Relaxed structures from a DFT study of these cases:
- interstitial F in Al (Fm-3m)
- a neutral Al vacancy in Al (Fm-3m)
- F trapped at a vacancy in Al (Fm-3m)
- F migration by the interstitial mechanism in Al (Fm-3m)

They can include metastable forms, forms that only their symmetry keeps from distorting, and reference structures, such as a clean host or a free molecule. Many lattices were held, and may come from another functional. Learned potentials proposed many of the starting structures, and made any amorphous part.

A supercell (108 Al and 1 F atoms), relaxed in r2SCAN:
109
Lattice="0 0 11.9586 11.9586 0 0 0 11.9586 0" pbc="T T T"
Al 0.003 0.003 0.004
Al 5.977 5.977 0.004
Al 7.97 7.969 0.002
Al 9.969 9.968 0.001
Al 4.148 1.829 1.832
Al 1.831 4.146 1.834
Al 7.982 1.992 1.993
Al 11.947 2 2
Al 5.992 3.979 2
Al 9.957 3.987 1.993
Al 3.98 5.991 2
Al 7.977 5.981 1.995
Al 11.902 6.036 1.978
Al 1.993 7.981 1.993
Al 5.982 7.977 1.995
Al 9.951 7.988 1.988
Al 7.989 9.95 1.988
Al 3.988 9.956 1.993
Al 11.957 9.961 1.995
Al 2 11.946 2
Al 6.038 11.901 1.977
Al 9.961 11.956 1.995
F 2.996 2.991 2.985
Al 5.992 1.999 3.98
Al 9.957 1.992 3.987
Al 7.982 3.987 3.988
Al 11.947 3.98 3.981
Al 2 5.992 3.981
Al 6.036 6.036 4.003
Al 9.961 5.982 3.986
Al 3.988 7.981 3.988
Al 7.989 7.988 3.992
Al 11.957 7.977 3.986
Al 1.993 9.957 3.987
Al 5.982 9.961 3.986
Al 9.951 9.95 3.992
Al 3.981 11.946 3.981
Al 11.904 11.903 4.003
Al 7.978 11.956 3.986
Al 1.833 1.834 4.146
Al 4.147 4.148 4.15
Al 5.977 0.003 5.977
Al 3.981 2 5.992
Al 7.978 1.994 5.982
Al 11.903 1.977 6.036
Al 2 3.98 5.992
Al 6.037 4.003 6.037
Al 9.961 3.985 5.982
Al 0.004 5.976 5.977
Al 4.003 6.037 6.038
Al 7.994 5.997 5.998
Al 1.995 7.977 5.982
Al 5.998 7.994 5.998
Al 9.969 7.97 5.979
Al 11.942 9.945 5.997
Al 3.986 9.961 5.983
Al 7.971 9.968 5.979
Al 1.978 11.903 6.035
Al 9.945 11.941 5.997
Al 7.971 0.001 7.97
Al 1.993 1.992 7.982
Al 5.982 1.994 7.978
Al 9.951 1.987 7.988
Al 3.988 3.987 7.982
Al 7.989 3.992 7.988
Al 11.957 3.985 7.978
Al 1.995 5.982 7.978
Al 5.998 5.997 7.995
Al 9.969 5.979 7.97
Al 0.002 7.97 7.97
Al 3.993 7.988 7.988
Al 7.978 7.978 7.978
Al 1.988 9.95 7.988
Al 5.979 9.968 7.97
Al 9.962 9.961 7.978
Al 11.942 11.941 7.994
Al 3.986 11.956 7.978
Al 11.942 5.997 9.945
Al 5.998 11.941 9.945
Al 9.969 0.001 9.968
Al 3.988 1.992 9.957
Al 7.989 1.987 9.951
Al 11.957 1.994 9.962
Al 1.993 3.987 9.957
Al 5.982 3.985 9.962
Al 9.951 3.992 9.951
Al 3.986 5.981 9.962
Al 7.971 5.978 9.969
Al 1.988 7.987 9.951
Al 5.979 7.969 9.969
Al 9.961 7.977 9.961
Al 0.002 9.968 9.969
Al 3.993 9.95 9.95
Al 7.978 9.96 9.961
Al 1.995 11.956 9.961
Al 2 1.999 11.947
Al 6.036 1.976 11.903
Al 3.98 3.979 11.947
Al 11.903 4.002 11.903
Al 1.978 6.035 11.904
Al 9.945 5.997 11.941
Al 11.942 7.993 11.941
Al 5.998 9.944 11.941
Al 4.003 11.901 11.901
Al 7.994 11.941 11.941
Al 9.961 1.994 11.957
Al 7.978 3.985 11.957
Al 3.986 7.977 11.957
Al 1.995 9.961 11.957

A supercell (107 Al and 1 F atoms), relaxed in r2SCAN:
108
Lattice="0 0 11.9586 11.9586 0 0 0 11.9586 0" pbc="T T T"
Al 2.02 1.993 0
Al 5.985 1.99 0.003
Al 0.005 3.989 0.005
Al 7.951 4.007 0.015
Al 1.996 5.981 -0.001
Al 5.968 5.988 0.004
Al 9.967 5.972 0.002
Al 3.974 7.983 0.002
Al 9.963 9.937 -0.001
Al 5.977 9.962 -0.001
Al 7.969 11.952 0.006
Al 9.895 2.063 0.134
Al 1.956 0.016 1.956
Al 5.976 0 1.995
Al 9.964 0 2.021
Al 3.996 1.993 1.997
Al 7.935 2.006 2.034
Al 11.957 1.993 2.021
Al 1.997 4 1.996
Al 5.964 3.998 2.008
Al 9.951 4.023 2.035
Al -0.001 5.981 1.996
Al 3.984 5.985 1.992
Al 7.959 5.994 2.008
Al 1.99 7.977 1.99
Al 5.972 7.973 1.992
Al 9.964 7.962 1.996
Al 3.98 9.967 1.99
Al 7.956 9.96 1.997
Al 11.941 10.002 1.955
Al 7.973 0 3.993
Al 11.957 0 3.995
Al 1.997 1.993 3.995
Al 5.97 1.996 4.004
Al 9.963 1.995 4.015
Al 3.991 3.988 3.991
Al 7.958 3.999 4.008
Al 11.957 3.984 3.993
Al 1.992 5.986 3.984
Al 5.971 5.986 3.993
Al 9.962 5.987 4.003
Al 0.001 7.983 3.974
Al 3.989 7.968 3.989
Al 7.97 7.966 3.991
Al 1.99 9.966 3.981
Al 5.971 9.966 3.984
Al 9.965 9.961 3.995
Al 3.974 11.956 3.974
Al 1.996 0 5.976
Al 0.003 1.99 5.985
Al 4.003 1.995 5.97
Al 7.975 1.991 5.988
Al 2.008 3.997 5.964
Al 5.983 3.985 5.984
Al 9.967 3.982 5.987
Al 0.004 5.988 5.969
Al 3.992 5.986 5.972
Al 7.973 5.974 5.984
Al 1.992 7.973 5.972
Al 5.971 7.965 5.971
Al 9.962 7.954 5.97
Al 7.959 9.949 5.963
Al -0.001 9.962 5.977
Al 3.983 9.965 5.973
Al 5.968 11.953 5.968
Al 9.967 11.955 5.985
Al 2.034 2.006 7.935
Al 9.951 9.922 7.934
Al 3.992 0 7.974
Al 5.986 1.99 7.976
Al 9.991 1.966 7.994
Al 0.015 4.006 7.951
Al 4.007 3.998 7.959
Al 7.985 3.972 7.985
Al 2.007 5.993 7.96
Al 5.983 5.973 7.973
Al 9.967 5.971 7.976
Al 7.958 7.95 7.958
Al 3.991 7.966 7.969
Al 11.957 7.964 7.973
Al 5.963 9.95 7.96
Al 1.997 9.96 7.957
Al 7.951 11.942 7.95
Al 0.004 11.952 7.968
Al 0.134 2.062 9.896
Al 9.894 11.823 9.894
Al 4.013 1.994 9.964
Al 7.994 1.966 9.991
Al 2.034 4.022 9.951
Al 5.987 3.981 9.967
Al 9.991 3.963 9.991
Al 0.003 5.972 9.967
Al 4.003 5.987 9.961
Al 7.976 5.97 9.967
Al 9.962 7.943 9.963
Al 1.997 7.962 9.964
Al 5.97 7.954 9.962
Al 7.935 9.923 9.951
Al 11.957 9.936 9.964
Al 3.996 9.96 9.965
Al 2.02 11.957 9.965
Al 5.985 11.955 9.967
F 11.062 0.891 11.066
Al 1.955 10.001 11.941
Al 3.995 0.001 11.956
Al 3.993 3.983 11.957
Al 7.973 7.964 11.957
Al 11.957 7.961 11.956
